Relaxed structures: Fm-3m SrO(100) on C2/m AlNbO4(20-1)

4 cells of SrO(100) on 2 of AlNbO4(20-1), with [011] along [010]; the film is strained by +3.1% and +1.4% in the plane and −0.9% along its normal. The learned potential PET-MAD placed the film on the substrate, for up to three pairs of terminations. DFT then relaxed up to 6 Å on each side of the interface, with the rest of the substrate held and the rest of the film rigid, and the same atoms of each slab alone.

The interface (16 Al, 16 Nb, 92 O and 28 Sr atoms), relaxed in r2SCAN+rVV10:
152
Lattice="3.7549 0 0 0 14.7673 0 0 0 51.2" pbc="T T F"
O 0.001 5.112 6.845
O 1.878 12.496 6.845
Nb 1.879 5.038 7.564
Nb 0.002 12.422 7.564
O 1.877 3.496 8.461
O 0 10.88 8.461
O 1.874 6.371 8.726
O 3.752 13.755 8.726
O 0 1.669 9.394
O 1.877 9.052 9.394
Al 1.877 2.072 9.614
Al 0 9.456 9.614
Al 0.001 0.053 10.294
Al 1.879 7.437 10.294
O 1.878 0.377 10.493
O 0 7.761 10.493
O 1.877 2.94 11.202
O 1.877 5.833 11.246
O 0 10.323 11.202
O 3.754 13.217 11.246
O 0 0.974 12.085
O 1.877 8.357 12.085
Nb 1.878 4.42 12.343
Nb 0 11.804 12.343
Nb 1.877 1.071 12.634
Nb 3.754 8.455 12.634
O 0 4.503 12.904
O 1.877 11.887 12.904
O 0 7.04 13.731
O 1.877 14.423 13.731
O 1.877 2.557 13.76
O 0 9.941 13.76
O 1.877 5.062 14.433
O 0 12.446 14.433
Al 0 5.431 14.61
Al 1.877 12.815 14.61
Al 1.877 3.363 15.417
Al 0 10.747 15.417
O 0 3.732 15.594
O 1.877 11.116 15.594
O 1.877 1.754 16.296
O 0 6.237 16.267
O 0 9.138 16.296
O 1.877 13.621 16.267
O 1.877 4.29 17.124
O 0 11.674 17.124
Nb 1.877 0.342 17.4
Nb 0 7.725 17.4
Nb 0 4.408 17.677
Nb 1.877 11.792 17.677
O 0 0.459 17.952
O 1.877 7.843 17.952
O 0 2.995 18.78
O 0 5.896 18.81
O 1.877 10.379 18.78
O 1.877 13.28 18.81
O 1.877 1.018 19.483
O 0 8.401 19.483
Al 0 1.387 19.659
Al 1.877 8.77 19.659
Al 0 6.702 20.467
Al 1.877 14.086 20.467
O 1.877 7.071 20.643
O 0 14.455 20.643
O 0 2.193 21.316
O 0 5.094 21.345
O 1.877 9.576 21.316
O 1.877 12.477 21.345
O 1.877 0.224 22.186
O 0.001 7.607 22.186
Nb 0.027 3.687 22.443
Nb 1.851 11.071 22.443
Nb 0.001 0.343 22.733
Nb 1.877 7.726 22.733
O 1.907 3.813 22.971
O 3.725 11.197 22.971
O 0.065 1.808 23.882
O 1.914 6.363 23.909
O 1.812 9.191 23.882
O 3.718 13.746 23.909
O 0.048 4.392 24.514
O 1.83 11.776 24.514
Al 1.916 4.708 24.78
Al 3.717 12.092 24.78
Al 0.102 2.733 25.443
Al 1.775 10.117 25.443
O 1.997 3.071 25.604
O 3.635 10.453 25.603
O 1.566 5.51 26.412
O 0.311 12.894 26.412
O 0.275 1.582 26.801
O 1.602 8.966 26.8
Nb 1.332 7.156 27.194
Nb 0.545 14.54 27.194
O 3.258 7.106 27.471
O 2.374 14.49 27.471
Sr 2.626 1.816 29.008
Sr 3.006 9.2 29.008
Sr 2.916 5.097 29.084
Sr 2.716 12.48 29.084
O 1.332 7.1 29.155
O 0.545 14.483 29.155
O 0.92 3.485 29.333
O 0.958 10.869 29.333
O 2.759 1.586 31.634
O 2.857 5.31 31.646
Sr 1.013 7.141 31.645
O 2.873 8.969 31.634
O 2.775 12.693 31.646
Sr 0.864 14.525 31.645
Sr 0.921 3.437 31.719
Sr 0.955 10.821 31.719
Sr 2.816 1.6 34.211
O 0.939 3.446 34.211
Sr 2.816 5.292 34.211
O 0.939 7.138 34.211
Sr 2.816 8.984 34.211
O 0.939 10.83 34.211
Sr 2.816 12.676 34.211
O 0.939 14.522 34.211
O 2.816 1.6 36.761
Sr 0.939 3.446 36.761
O 2.816 5.292 36.761
Sr 0.939 7.138 36.761
O 2.816 8.984 36.761
Sr 0.939 10.83 36.761
O 2.816 12.676 36.761
Sr 0.939 14.522 36.761
Sr 2.816 1.6 39.311
O 0.939 3.446 39.311
Sr 2.816 5.292 39.311
O 0.939 7.138 39.311
Sr 2.816 8.984 39.311
O 0.939 10.83 39.311
Sr 2.816 12.676 39.311
O 0.939 14.522 39.311
O 2.812 1.601 41.867
Sr 0.94 3.449 41.864
O 2.812 5.292 41.867
Sr 0.94 7.141 41.864
O 2.812 8.984 41.867
Sr 0.94 10.832 41.864
O 2.812 12.676 41.867
Sr 0.94 14.524 41.864
O 0.936 3.44 44.318
O 0.936 7.132 44.318
O 0.936 10.823 44.318
O 0.936 14.515 44.318
Sr 2.815 1.601 44.377
Sr 2.815 5.292 44.377
Sr 2.815 8.984 44.377
Sr 2.815 12.676 44.377

The strained slab of Fm-3m SrO(100) alone (28 O and 28 Sr atoms), relaxed in r2SCAN+rVV10:
56
Lattice="3.7549 0 0 0 14.7673 0 0 0 28.8" pbc="T T F"
Sr 2.816 1.583 6.795
O 0.939 3.425 6.847
Sr 2.816 5.274 6.795
O 0.939 7.117 6.847
Sr 2.816 8.966 6.795
O 0.939 10.809 6.847
Sr 2.816 12.658 6.795
O 0.939 14.501 6.847
O 2.816 1.582 9.282
Sr 0.939 3.428 9.307
O 2.816 5.274 9.282
Sr 0.939 7.12 9.307
O 2.816 8.966 9.282
Sr 0.939 10.812 9.307
O 2.816 12.658 9.282
Sr 0.939 14.503 9.307
Sr 2.817 1.582 11.85
O 0.94 3.428 11.85
Sr 2.817 5.274 11.85
O 0.94 7.12 11.85
Sr 2.817 8.966 11.85
O 0.94 10.812 11.85
Sr 2.817 12.658 11.85
O 0.94 14.504 11.85
O 2.817 1.582 14.4
Sr 0.94 3.428 14.4
O 2.817 5.274 14.4
Sr 0.94 7.12 14.4
O 2.817 8.966 14.4
Sr 0.94 10.812 14.4
O 2.817 12.658 14.4
Sr 0.94 14.504 14.4
Sr 2.817 1.582 16.951
O 0.94 3.428 16.951
Sr 2.817 5.274 16.951
O 0.94 7.12 16.951
Sr 2.817 8.966 16.951
O 0.94 10.812 16.951
Sr 2.817 12.658 16.951
O 0.94 14.504 16.951
O 2.813 1.583 19.507
Sr 0.941 3.431 19.503
O 2.813 5.274 19.507
Sr 0.941 7.123 19.503
O 2.813 8.966 19.507
Sr 0.941 10.814 19.503
O 2.813 12.658 19.507
Sr 0.941 14.506 19.503
Sr 2.816 1.583 22.016
O 0.938 3.422 21.957
Sr 2.816 5.274 22.016
O 0.938 7.114 21.957
Sr 2.816 8.966 22.016
O 0.938 10.805 21.957
Sr 2.816 12.658 22.016
O 0.938 14.497 21.957
